Relaxed structures from a DFT study of Ti in place of Ga at the 180° domain wall on (10-10) in wurtzite GaN

They can include metastable forms and reference structures, such as a clean host or a free molecule. Learned potentials proposed many of the starting structures, and made any amorphous part.

The defect with the wall at one place (Ga107N108Ti, charge +1), relaxed in r2SCAN+rVV10:
216
Lattice="10.3488 0 0 0 9.5308 0 0.0003 1.5883 24.8542" pbc="T T T"
N 2.844 2.295 0.967
Ga 4.823 2.295 0.985
N 8.018 2.295 0.968
Ga 9.997 2.295 0.986
N 2.844 5.472 0.967
Ga 4.823 5.472 0.985
N 8.018 5.472 0.968
Ga 9.997 5.472 0.985
N 2.844 8.649 0.967
Ga 4.823 8.649 0.985
N 8.018 8.649 0.968
Ga 9.997 8.649 0.986
Ga 2.216 3.883 1.85
Ga 2.216 7.06 1.85
N 0.276 0.706 1.864
Ga 2.216 0.706 1.85
N 5.45 0.706 1.864
Ga 7.39 0.706 1.85
N 0.276 3.884 1.864
N 5.45 3.883 1.864
Ga 7.39 3.883 1.85
N 0.276 7.06 1.864
N 5.45 7.06 1.864
Ga 7.39 7.06 1.85
N 2.854 0.706 3.691
Ga 4.8 0.706 3.706
N 8.028 0.706 3.691
Ga 9.975 0.706 3.706
N 2.854 3.883 3.691
Ga 4.8 3.883 3.706
N 8.028 3.883 3.691
Ga 9.975 3.883 3.706
N 2.854 7.06 3.691
Ga 4.8 7.06 3.706
N 8.028 7.06 3.691
Ga 9.975 7.06 3.706
N 0.267 2.295 4.611
Ga 2.213 2.295 4.599
N 5.441 2.295 4.611
Ga 7.387 2.295 4.599
N 0.267 5.472 4.611
Ga 2.213 5.472 4.599
N 5.441 5.472 4.611
Ga 7.387 5.472 4.599
N 0.267 8.648 4.611
Ga 2.213 8.648 4.599
N 5.441 8.648 4.611
Ga 7.387 8.649 4.599
N 2.863 2.295 6.438
N 8.038 2.295 6.438
N 2.863 5.471 6.438
N 8.038 5.471 6.438
N 2.863 8.648 6.438
N 8.038 8.648 6.438
Ga 4.803 2.295 6.455
Ga 9.978 2.295 6.455
Ga 4.803 5.471 6.455
Ga 9.978 5.471 6.455
Ga 4.803 8.648 6.455
Ga 9.978 8.649 6.455
N 0.257 0.706 7.335
Ga 2.236 0.706 7.32
N 5.431 0.706 7.335
Ga 7.41 0.706 7.32
N 0.257 3.883 7.335
Ga 2.236 3.883 7.32
N 5.431 3.883 7.335
Ga 7.41 3.883 7.32
N 0.257 7.06 7.335
Ga 2.236 7.06 7.32
N 5.431 7.06 7.335
Ga 7.41 7.06 7.32
Ga 0.328 0.706 9.271
N 2.307 0.706 9.267
Ga 5.502 0.706 9.272
N 7.481 0.706 9.267
Ga 0.328 3.883 9.271
N 2.307 3.883 9.267
Ga 5.502 3.883 9.272
N 7.481 3.883 9.267
Ga 0.327 7.06 9.271
N 2.306 7.06 9.267
Ga 5.502 7.06 9.272
N 7.481 7.06 9.267
Ga 2.936 2.295 10.138
Ga 8.11 2.295 10.138
Ga 2.936 5.472 10.139
Ga 8.109 5.472 10.139
Ga 2.936 8.648 10.139
Ga 8.109 8.648 10.139
N 4.877 2.295 10.165
N 10.051 2.294 10.165
N 4.876 5.471 10.165
N 10.05 5.471 10.164
N 4.876 8.648 10.164
N 10.05 8.649 10.164
Ga 0.36 2.294 11.989
N 2.304 2.295 11.992
Ga 5.533 2.295 11.991
N 7.478 2.295 11.991
Ga 0.358 5.474 11.988
N 2.303 5.472 11.992
Ga 5.532 5.473 11.992
N 7.478 5.472 11.992
Ga 0.358 8.646 11.988
N 2.303 8.648 11.992
Ga 5.532 8.647 11.992
N 7.478 8.648 11.992
Ga 2.945 3.884 12.892
N 4.893 3.883 12.911
Ga 8.113 3.883 12.894
N 10.065 3.881 12.91
Ga 2.943 7.06 12.897
N 4.892 7.06 12.91
Ga 8.115 7.06 12.897
N 10.066 7.06 12.91
Ga 2.945 10.235 12.892
N 4.893 10.237 12.911
Ga 8.113 10.236 12.894
N 10.065 10.238 12.91
Ga 0.368 3.906 14.72
N 2.309 3.884 14.743
Ga 5.532 3.887 14.737
N 7.486 3.884 14.743
Ga 0.361 7.06 14.732
N 2.308 7.06 14.744
Ga 5.534 7.06 14.736
N 7.484 7.06 14.743
Ga 0.368 10.213 14.72
N 2.309 10.236 14.743
Ga 5.532 10.233 14.736
N 7.486 10.236 14.743
Ga 2.955 2.295 15.631
Ga 8.093 2.295 15.646
N 4.896 2.295 15.665
N 10.078 2.294 15.672
Ga 2.953 5.475 15.653
N 4.899 5.472 15.662
Ga 8.118 5.475 15.654
N 10.07 5.471 15.662
Ga 2.953 8.645 15.653
N 4.899 8.648 15.662
Ga 8.118 8.646 15.654
N 10.07 8.648 15.662
Ti 0.339 2.294 17.496
N 2.268 2.295 17.494
Ga 5.531 2.294 17.495
N 7.494 2.295 17.494
Ga 0.369 5.495 17.483
N 2.311 5.472 17.493
Ga 5.533 5.474 17.493
N 7.487 5.472 17.494
Ga 0.369 8.624 17.484
N 2.311 8.647 17.494
Ga 5.533 8.645 17.493
N 7.487 8.648 17.494
Ga 2.955 3.904 18.425
N 4.896 3.881 18.411
Ga 8.092 3.892 18.419
N 10.077 3.875 18.408
Ga 2.954 7.06 18.418
N 4.899 7.059 18.413
Ga 8.117 7.06 18.418
N 10.07 7.059 18.416
Ga 2.955 10.216 18.426
N 4.896 10.239 18.412
Ga 8.093 10.228 18.42
N 10.077 10.245 18.409
N 2.307 3.883 20.246
N 7.483 3.883 20.246
N 2.307 7.06 20.245
N 7.481 7.06 20.246
N 2.307 10.237 20.246
N 7.483 10.237 20.247
Ga 0.364 3.887 20.286
Ga 5.528 3.884 20.26
Ga 0.36 7.06 20.259
Ga 5.531 7.06 20.256
Ga 0.364 10.233 20.287
Ga 5.528 10.237 20.26
Ga 2.952 2.295 21.168
N 4.894 2.295 21.165
Ga 8.117 2.295 21.168
N 10.066 2.295 21.165
Ga 2.95 5.476 21.168
N 4.893 5.472 21.164
Ga 8.118 5.475 21.167
N 10.066 5.473 21.164
Ga 2.95 8.644 21.168
N 4.894 8.649 21.164
Ga 8.118 8.646 21.167
N 10.065 8.647 21.163
Ga 0.35 2.295 23.026
N 2.29 2.295 22.991
Ga 5.524 2.295 23.021
N 7.465 2.295 22.992
Ga 0.35 5.473 23.023
N 2.29 5.471 22.992
Ga 5.524 5.472 23.019
N 7.465 5.471 22.992
Ga 0.35 8.647 23.023
N 2.29 8.649 22.992
Ga 5.524 8.648 23.019
N 7.465 8.649 22.992
Ga 2.916 3.883 23.887
N 4.895 3.883 23.89
Ga 8.089 3.884 23.887
N 10.068 3.884 23.89
Ga 2.916 7.06 23.887
N 4.895 7.06 23.889
Ga 8.088 7.06 23.887
N 10.067 7.06 23.889
Ga 2.916 10.237 23.887
N 4.895 10.237 23.89
Ga 8.088 10.237 23.887
N 10.068 10.236 23.889

The defect with the wall at one place (Ga107N108Ti, charge +1), relaxed in r2SCAN+rVV10:
216
Lattice="10.3488 0 0 0 9.5308 0 0.0003 1.5883 24.8542" pbc="T T T"
N 2.862 2.294 0.971
Ga 4.842 2.294 0.976
N 8.037 2.294 0.972
Ga 10.016 2.294 0.976
N 2.862 5.471 0.971
Ga 4.841 5.471 0.976
N 8.037 5.471 0.971
Ga 10.016 5.471 0.976
N 2.862 8.648 0.971
Ga 4.842 8.648 0.976
N 8.037 8.648 0.972
Ga 10.016 8.648 0.976
Ga 2.235 0.706 1.843
Ga 7.408 0.706 1.843
Ga 2.235 3.882 1.843
Ga 7.408 3.882 1.843
Ga 2.234 7.059 1.842
Ga 7.407 7.059 1.842
N 0.294 0.705 1.868
N 5.468 0.705 1.868
N 0.294 3.883 1.868
N 5.468 3.882 1.868
N 0.293 7.059 1.869
N 5.467 7.059 1.869
N 2.866 0.705 3.696
Ga 4.812 0.706 3.696
N 8.041 0.705 3.697
Ga 9.986 0.708 3.692
N 2.866 3.882 3.696
Ga 4.812 3.881 3.696
N 8.041 3.882 3.696
Ga 9.986 3.88 3.693
N 2.866 7.059 3.696
Ga 4.812 7.059 3.696
N 8.04 7.059 3.697
Ga 9.984 7.059 3.693
N 0.279 2.294 4.614
Ga 2.23 2.294 4.602
N 5.453 2.294 4.614
Ga 7.402 2.294 4.602
N 0.279 5.472 4.614
Ga 2.231 5.471 4.598
N 5.451 5.471 4.615
Ga 7.4 5.47 4.596
N 0.279 8.646 4.615
Ga 2.231 8.648 4.598
N 5.451 8.648 4.615
Ga 7.399 8.649 4.596
N 2.861 2.294 6.448
Ga 4.811 2.294 6.44
N 8.037 2.294 6.448
Ga 9.984 2.294 6.436
Ga 9.977 5.447 6.424
N 2.859 5.47 6.447
Ga 4.813 5.467 6.441
N 8.036 5.47 6.447
N 2.859 8.648 6.447
N 8.036 8.649 6.447
Ga 4.812 8.652 6.441
Ga 9.977 8.671 6.424
Ga 7.39 7.06 7.336
N 0.275 0.705 7.367
Ga 2.227 0.709 7.358
N 5.446 0.705 7.366
Ga 7.392 0.709 7.358
N 0.275 3.882 7.366
Ga 2.227 3.88 7.358
N 5.446 3.882 7.366
Ga 7.392 3.879 7.358
N 0.267 7.059 7.377
Ga 2.251 7.059 7.35
N 5.449 7.059 7.368
N 2.858 0.706 9.198
Ga 4.812 0.708 9.197
N 8.034 0.706 9.198
Ga 9.976 0.729 9.188
N 2.858 3.882 9.198
Ga 4.812 3.879 9.197
N 8.034 3.881 9.198
Ga 9.977 3.858 9.188
N 2.852 7.059 9.199
Ga 4.814 7.059 9.2
N 8.076 7.06 9.199
Ti 10.006 7.06 9.201
N 0.275 2.293 10.12
Ga 2.228 2.294 10.122
N 5.446 2.293 10.117
Ga 7.391 2.294 10.122
N 0.268 5.479 10.113
Ga 2.252 5.462 10.124
N 5.449 5.473 10.116
Ga 7.39 5.45 10.131
N 0.268 8.64 10.113
N 5.45 8.645 10.116
Ga 2.252 8.657 10.124
Ga 7.39 8.668 10.13
N 8.037 2.293 11.949
N 2.863 2.294 11.95
Ga 4.814 2.294 11.96
Ga 9.985 2.294 11.963
N 2.862 5.471 11.951
Ga 4.816 5.471 11.964
N 8.038 5.471 11.951
Ga 9.981 5.467 11.991
N 2.862 8.648 11.951
Ga 4.817 8.648 11.964
N 8.038 8.648 11.95
Ga 9.981 8.652 11.991
N 0.279 3.881 12.867
Ga 2.227 3.88 12.871
N 5.451 3.883 12.868
Ga 7.395 3.878 12.872
N 0.279 7.06 12.869
Ga 2.227 7.06 12.872
N 5.45 7.059 12.869
Ga 7.393 7.059 12.873
N 0.279 10.238 12.868
Ga 2.227 10.239 12.871
N 5.451 10.236 12.868
Ga 7.394 10.24 12.872
N 2.88 3.883 14.696
Ga 4.821 3.882 14.723
N 8.055 3.882 14.696
Ga 9.994 3.881 14.727
N 2.879 7.059 14.696
Ga 4.82 7.059 14.725
N 8.054 7.059 14.695
Ga 9.994 7.059 14.73
N 2.88 10.236 14.696
Ga 4.821 10.236 14.723
N 8.054 10.236 14.696
Ga 9.994 10.237 14.727
N 0.277 2.294 15.593
Ga 2.256 2.294 15.591
N 5.45 2.294 15.593
Ga 7.428 2.294 15.591
N 0.276 5.47 15.593
Ga 2.255 5.471 15.591
N 5.449 5.471 15.594
Ga 7.428 5.47 15.591
N 0.276 8.648 15.593
Ga 2.255 8.648 15.591
N 5.449 8.648 15.594
Ga 7.428 8.648 15.591
Ga 0.347 2.294 17.543
N 2.325 2.294 17.526
Ga 5.52 2.294 17.543
N 7.5 2.294 17.526
Ga 0.347 5.471 17.544
N 2.325 5.471 17.526
Ga 5.52 5.471 17.543
N 7.5 5.471 17.526
Ga 0.346 8.648 17.544
N 2.325 8.648 17.526
Ga 5.52 8.648 17.543
N 7.5 8.648 17.526
Ga 2.953 3.882 18.409
N 4.893 3.882 18.422
Ga 8.127 3.882 18.408
N 10.067 3.882 18.422
Ga 2.953 7.059 18.409
N 4.893 7.059 18.422
Ga 8.127 7.059 18.409
N 10.067 7.059 18.422
Ga 2.953 10.236 18.409
N 4.893 10.236 18.422
Ga 8.127 10.236 18.409
N 10.067 10.236 18.422
N 2.315 3.882 20.25
N 7.489 3.882 20.249
N 2.315 7.059 20.25
N 7.489 7.059 20.25
N 2.315 10.236 20.25
N 7.489 10.236 20.249
Ga 0.369 3.882 20.264
Ga 5.543 3.882 20.264
Ga 0.368 7.059 20.264
Ga 5.543 7.059 20.264
Ga 0.369 10.236 20.264
Ga 5.543 10.236 20.264
Ga 2.956 2.294 21.157
N 4.902 2.294 21.169
Ga 8.13 2.294 21.157
N 10.076 2.294 21.169
Ga 2.956 5.471 21.157
N 4.902 5.471 21.169
Ga 8.13 5.471 21.157
N 10.076 5.471 21.169
Ga 2.956 8.648 21.157
N 4.902 8.648 21.169
Ga 8.13 8.648 21.157
N 10.076 8.648 21.169
Ga 0.365 2.294 23.013
N 2.305 2.294 22.997
Ga 5.54 2.294 23.013
N 7.48 2.294 22.997
Ga 0.365 5.471 23.013
N 2.305 5.471 22.997
Ga 5.54 5.471 23.013
N 7.48 5.471 22.997
Ga 0.365 8.648 23.013
N 2.305 8.648 22.997
Ga 5.54 8.648 23.013
N 7.48 8.648 22.997
Ga 2.933 3.882 23.878
N 4.912 3.882 23.893
Ga 8.107 3.882 23.879
N 10.087 3.882 23.893
Ga 2.933 7.059 23.878
N 4.912 7.059 23.893
Ga 8.107 7.059 23.878
N 10.086 7.059 23.893
Ga 2.933 10.236 23.878
N 4.912 10.236 23.893
Ga 8.107 10.236 23.879
N 10.086 10.236 23.893

The defect with the wall at one place (Ga107N108Ti, charge +1), relaxed in r2SCAN+rVV10:
216
Lattice="10.3488 0 0 0 9.5308 0 0.0003 1.5883 24.8542" pbc="T T T"
N 2.849 2.295 0.967
Ga 4.828 2.295 0.975
N 8.023 2.295 0.967
Ga 10.003 2.295 0.975
N 2.849 5.472 0.967
Ga 4.828 5.472 0.975
N 8.023 5.472 0.967
Ga 10.003 5.472 0.975
N 2.849 8.649 0.967
Ga 4.828 8.649 0.975
N 8.023 8.649 0.967
Ga 10.003 8.649 0.975
Ga 2.221 0.707 1.842
Ga 7.395 0.707 1.842
Ga 2.221 3.883 1.842
Ga 7.395 3.884 1.842
Ga 2.221 7.06 1.842
Ga 7.395 7.06 1.842
N 0.281 0.706 1.863
N 5.455 0.707 1.863
N 0.281 3.884 1.863
N 5.455 3.883 1.863
N 0.281 7.06 1.863
N 5.455 7.06 1.863
N 2.859 0.707 3.691
Ga 4.805 0.707 3.697
N 8.033 0.707 3.691
Ga 9.979 0.707 3.696
N 2.859 3.883 3.691
Ga 4.805 3.884 3.697
N 8.033 3.883 3.691
Ga 9.979 3.883 3.696
N 2.859 7.06 3.691
Ga 4.805 7.06 3.697
N 8.033 7.06 3.691
Ga 9.979 7.06 3.696
N 0.272 2.295 4.61
Ga 2.218 2.295 4.59
N 5.445 2.295 4.61
Ga 7.391 2.295 4.59
N 0.271 5.472 4.61
Ga 2.218 5.471 4.59
N 5.445 5.472 4.61
Ga 7.391 5.472 4.59
N 0.271 8.649 4.61
Ga 2.218 8.649 4.589
N 5.445 8.649 4.61
Ga 7.392 8.649 4.589
N 2.867 2.296 6.438
Ga 4.808 2.296 6.447
N 8.041 2.295 6.437
Ga 9.98 2.297 6.444
N 2.867 5.471 6.438
Ga 4.808 5.471 6.447
N 8.041 5.472 6.437
Ga 9.98 5.469 6.444
N 2.868 8.649 6.438
Ga 4.809 8.649 6.446
N 8.041 8.649 6.437
Ga 9.979 8.649 6.443
N 0.26 0.706 7.332
Ga 2.242 0.707 7.309
N 5.434 0.707 7.335
Ga 7.412 0.707 7.311
N 0.26 3.883 7.333
Ga 2.241 3.883 7.315
N 5.434 3.883 7.334
Ga 7.413 3.884 7.314
N 0.26 7.061 7.332
Ga 2.242 7.06 7.309
N 5.434 7.06 7.335
Ga 7.412 7.06 7.31
Ga 0.334 0.729 9.254
N 2.307 0.708 9.266
Ga 5.503 0.71 9.267
N 7.488 0.708 9.264
Ga 0.328 3.884 9.264
N 2.306 3.884 9.267
Ga 5.504 3.884 9.268
N 7.484 3.884 9.266
Ga 0.334 7.038 9.254
N 2.307 7.059 9.266
Ga 5.503 7.057 9.267
N 7.488 7.059 9.264
Ga 2.942 2.299 10.14
Ga 8.107 2.298 10.141
Ga 2.942 5.468 10.14
Ga 8.107 5.469 10.141
Ga 2.944 8.649 10.115
Ga 8.086 8.649 10.131
N 4.88 2.295 10.163
N 10.051 2.296 10.166
N 4.88 5.472 10.163
N 10.051 5.471 10.166
N 4.877 8.649 10.166
N 10.061 8.649 10.172
Ga 0.366 2.319 11.988
N 2.304 2.296 11.991
Ga 5.53 2.298 11.996
N 7.48 2.296 11.991
Ga 0.366 5.448 11.989
N 2.304 5.471 11.991
Ga 5.53 5.469 11.996
N 7.48 5.471 11.991
Ti 0.335 8.648 12
N 2.26 8.649 11.992
Ga 5.53 8.649 11.998
N 7.488 8.649 11.99
Ga 2.946 3.883 12.914
N 4.893 3.884 12.91
Ga 8.109 3.884 12.913
N 10.063 3.883 12.913
Ga 2.947 7.04 12.922
N 4.889 7.063 12.908
Ga 8.085 7.051 12.915
N 10.072 7.067 12.908
N 4.889 10.235 12.908
Ga 8.086 10.246 12.915
N 10.072 10.23 12.908
Ga 2.947 10.258 12.922
N 2.305 3.883 14.743
N 7.479 3.883 14.744
N 2.305 7.06 14.744
N 7.48 7.06 14.744
N 2.305 10.237 14.744
N 7.481 10.237 14.744
Ga 0.359 3.883 14.754
Ga 5.53 3.883 14.751
Ga 0.364 7.056 14.783
Ga 5.527 7.06 14.755
Ga 0.364 10.242 14.783
Ga 5.527 10.237 14.755
Ga 2.945 2.299 15.672
N 4.892 2.295 15.66
Ga 8.112 2.298 15.67
N 10.064 2.296 15.661
Ga 2.945 5.467 15.672
N 4.892 5.472 15.66
Ga 8.112 5.469 15.67
N 10.064 5.47 15.661
Ga 2.947 8.649 15.673
N 4.893 8.649 15.661
Ga 8.112 8.649 15.672
N 10.064 8.649 15.662
Ga 0.353 2.296 17.509
N 2.301 2.295 17.495
Ga 5.527 2.295 17.505
N 7.476 2.295 17.495
Ga 0.353 5.471 17.509
N 2.301 5.472 17.495
Ga 5.527 5.472 17.505
N 7.476 5.472 17.495
Ga 0.353 8.649 17.513
N 2.301 8.649 17.494
Ga 5.527 8.649 17.507
N 7.476 8.649 17.495
Ga 2.94 3.883 18.419
N 4.888 3.883 18.412
Ga 8.112 3.883 18.419
N 10.061 3.883 18.412
Ga 2.94 7.06 18.419
N 4.888 7.06 18.412
Ga 8.112 7.06 18.419
N 10.062 7.059 18.412
Ga 2.94 10.237 18.419
N 4.888 10.237 18.412
Ga 8.113 10.238 18.419
N 10.062 10.238 18.412
N 2.298 3.883 20.246
N 7.472 3.883 20.246
N 2.298 7.06 20.246
N 7.472 7.06 20.246
N 2.298 10.237 20.246
N 7.472 10.237 20.246
Ga 0.348 3.883 20.256
Ga 5.522 3.883 20.255
Ga 0.348 7.06 20.257
Ga 5.522 7.06 20.256
Ga 0.348 10.237 20.257
Ga 5.522 10.237 20.256
Ga 2.941 2.295 21.16
N 4.886 2.295 21.164
Ga 8.114 2.295 21.16
N 10.06 2.295 21.164
Ga 2.94 5.472 21.16
N 4.886 5.472 21.164
Ga 8.114 5.472 21.16
N 10.06 5.472 21.164
Ga 2.941 8.649 21.16
N 4.886 8.649 21.164
Ga 8.114 8.649 21.16
N 10.06 8.649 21.164
Ga 0.348 2.295 23.011
N 2.288 2.295 22.993
Ga 5.522 2.295 23.011
N 7.463 2.295 22.993
Ga 0.348 5.472 23.011
N 2.288 5.472 22.993
Ga 5.522 5.472 23.011
N 7.462 5.472 22.993
Ga 0.348 8.649 23.011
N 2.288 8.649 22.993
Ga 5.522 8.649 23.011
N 7.462 8.649 22.993
Ga 2.916 3.883 23.879
N 4.895 3.883 23.888
Ga 8.09 3.883 23.879
N 10.069 3.883 23.888
Ga 2.916 7.06 23.879
N 4.895 7.06 23.888
Ga 8.09 7.06 23.879
N 10.069 7.06 23.888
Ga 2.916 10.237 23.879
N 4.895 10.237 23.888
Ga 8.09 10.237 23.879
N 10.069 10.237 23.888

The defect with the wall at one place (Ga107N108Ti, charge +1), relaxed in r2SCAN+rVV10:
216
Lattice="10.3488 0 0 0 9.5308 0 0.0003 1.5883 24.8542" pbc="T T T"
N 2.85 2.295 0.969
Ga 4.83 2.295 0.975
N 8.025 2.295 0.967
Ga 10.004 2.295 0.974
N 2.85 5.472 0.969
Ga 4.83 5.472 0.975
N 8.025 5.472 0.967
Ga 10.004 5.472 0.974
N 2.85 8.649 0.969
Ga 4.83 8.649 0.975
N 8.025 8.649 0.967
Ga 10.004 8.649 0.974
Ga 2.223 0.706 1.844
Ga 7.397 0.706 1.843
Ga 2.223 3.883 1.844
Ga 7.397 3.883 1.843
Ga 2.223 7.06 1.844
Ga 7.397 7.06 1.843
N 0.283 0.706 1.863
N 5.457 0.706 1.863
N 0.283 3.883 1.862
N 5.457 3.883 1.863
N 0.283 7.06 1.863
N 5.457 7.06 1.863
N 2.859 0.706 3.693
Ga 4.805 0.706 3.695
N 8.034 0.706 3.691
Ga 9.979 0.706 3.694
N 2.859 3.883 3.694
Ga 4.805 3.883 3.696
N 8.034 3.883 3.691
Ga 9.979 3.883 3.693
N 2.859 7.06 3.693
Ga 4.805 7.06 3.695
N 8.033 7.06 3.691
Ga 9.979 7.06 3.693
N 0.273 2.295 4.609
Ga 2.223 2.294 4.599
N 5.446 2.295 4.61
Ga 7.396 2.295 4.597
N 0.273 5.472 4.608
Ga 2.223 5.472 4.599
N 5.446 5.472 4.61
Ga 7.396 5.471 4.596
N 0.272 8.649 4.61
Ga 2.222 8.649 4.598
N 5.446 8.649 4.611
Ga 7.395 8.649 4.596
N 2.858 2.294 6.447
Ga 4.808 2.296 6.44
N 8.032 2.295 6.442
Ga 9.981 2.298 6.434
N 2.858 5.473 6.447
Ga 4.808 5.471 6.44
N 8.032 5.472 6.441
Ga 9.981 5.468 6.434
N 2.857 8.649 6.446
Ga 4.807 8.649 6.44
N 8.03 8.649 6.442
Ga 9.978 8.649 6.435
Ga 2.217 0.706 7.342
Ga 7.384 0.707 7.338
Ga 2.216 3.883 7.344
Ga 7.389 3.883 7.342
Ga 2.216 7.06 7.342
Ga 7.384 7.059 7.337
N 0.271 0.706 7.358
N 5.439 0.706 7.364
N 0.27 3.883 7.361
N 5.444 3.883 7.362
N 0.271 7.061 7.358
N 5.439 7.06 7.364
N 2.858 0.701 9.201
Ga 4.81 0.706 9.201
N 8.038 0.708 9.184
Ga 9.967 0.735 9.174
N 2.869 3.883 9.189
Ga 4.811 3.883 9.197
N 8.041 3.883 9.188
Ga 9.979 3.883 9.194
Ga 9.967 7.031 9.174
N 2.858 7.065 9.2
Ga 4.81 7.06 9.201
N 8.038 7.059 9.184
N 0.263 2.296 10.086
Ga 2.245 2.3 10.072
N 5.432 2.294 10.087
Ga 7.41 2.297 10.068
N 0.263 5.471 10.086
Ga 2.245 5.466 10.072
N 5.432 5.472 10.087
Ga 7.41 5.47 10.068
N 0.222 8.649 10.091
Ga 2.246 8.649 10.064
N 5.434 8.649 10.089
Ga 7.411 8.649 10.058
Ga 0.336 2.319 12.02
N 2.31 2.297 12.02
Ga 5.505 2.297 12.024
N 7.49 2.294 12.014
Ga 0.336 5.447 12.02
N 2.31 5.47 12.02
Ga 5.505 5.47 12.024
N 7.49 5.472 12.014
Ti 0.329 8.648 12.001
N 2.265 8.649 12.041
Ga 5.516 8.649 12.024
N 7.514 8.649 12.007
Ga 2.945 3.883 12.908
N 4.883 3.883 12.915
Ga 8.106 3.883 12.903
N 10.05 3.883 12.921
Ga 2.948 7.034 12.923
N 4.88 7.066 12.911
Ga 8.096 7.052 12.903
N 10.073 7.063 12.907
N 4.88 10.232 12.911
Ga 8.097 10.245 12.903
N 10.074 10.233 12.906
Ga 2.948 10.263 12.923
N 2.306 3.883 14.744
N 7.48 3.883 14.742
N 2.307 7.059 14.749
N 7.484 7.06 14.739
N 2.307 10.238 14.749
N 7.485 10.237 14.739
Ga 0.362 3.883 14.762
Ga 5.534 3.883 14.758
Ga 0.368 7.056 14.785
Ga 5.534 7.06 14.759
Ga 0.368 10.241 14.785
Ga 5.534 10.237 14.759
Ga 2.945 2.3 15.673
N 4.893 2.294 15.66
Ga 8.112 2.297 15.666
N 10.064 2.296 15.661
Ga 2.945 5.466 15.673
N 4.893 5.473 15.66
Ga 8.112 5.469 15.666
N 10.064 5.471 15.661
Ga 2.948 8.649 15.673
N 4.895 8.649 15.66
Ga 8.114 8.649 15.667
N 10.066 8.649 15.66
Ga 0.354 2.296 17.51
N 2.302 2.295 17.497
Ga 5.529 2.295 17.505
N 7.478 2.294 17.493
Ga 0.354 5.471 17.51
N 2.302 5.472 17.497
Ga 5.529 5.472 17.505
N 7.477 5.472 17.494
Ga 0.355 8.648 17.512
N 2.303 8.649 17.495
Ga 5.529 8.649 17.507
N 7.478 8.649 17.493
Ga 2.941 3.883 18.42
N 4.889 3.883 18.411
Ga 8.113 3.883 18.417
N 10.062 3.883 18.412
Ga 2.941 7.06 18.42
N 4.889 7.06 18.412
Ga 8.114 7.06 18.418
N 10.063 7.06 18.412
Ga 2.941 10.237 18.42
N 4.889 10.237 18.412
Ga 8.114 10.237 18.417
N 10.063 10.237 18.412
N 2.299 3.883 20.247
N 7.474 3.883 20.245
N 2.299 7.06 20.247
N 7.474 7.06 20.245
N 2.3 10.237 20.247
N 7.474 10.237 20.245
Ga 0.349 3.883 20.256
Ga 5.524 3.883 20.255
Ga 0.35 7.06 20.256
Ga 5.524 7.06 20.255
Ga 0.35 10.237 20.256
Ga 5.524 10.237 20.255
Ga 2.942 2.295 21.161
N 4.887 2.295 21.164
Ga 8.116 2.295 21.159
N 10.061 2.295 21.163
Ga 2.942 5.472 21.161
N 4.887 5.472 21.164
Ga 8.116 5.472 21.159
N 10.061 5.472 21.163
Ga 2.942 8.649 21.161
N 4.887 8.649 21.164
Ga 8.116 8.649 21.16
N 10.061 8.649 21.164
Ga 0.349 2.295 23.01
N 2.289 2.295 22.993
Ga 5.523 2.295 23.011
N 7.464 2.295 22.992
Ga 0.349 5.472 23.011
N 2.289 5.472 22.994
Ga 5.523 5.472 23.011
N 7.464 5.472 22.992
Ga 0.349 8.649 23.011
N 2.29 8.649 22.994
Ga 5.523 8.649 23.011
N 7.464 8.649 22.992
Ga 2.917 3.883 23.88
N 4.896 3.883 23.888
Ga 8.091 3.883 23.879
N 10.071 3.883 23.887
Ga 2.917 7.06 23.88
N 4.896 7.06 23.888
Ga 8.091 7.06 23.879
N 10.071 7.06 23.887
Ga 2.917 10.237 23.88
N 4.896 10.237 23.888
Ga 8.091 10.237 23.879
N 10.071 10.237 23.887
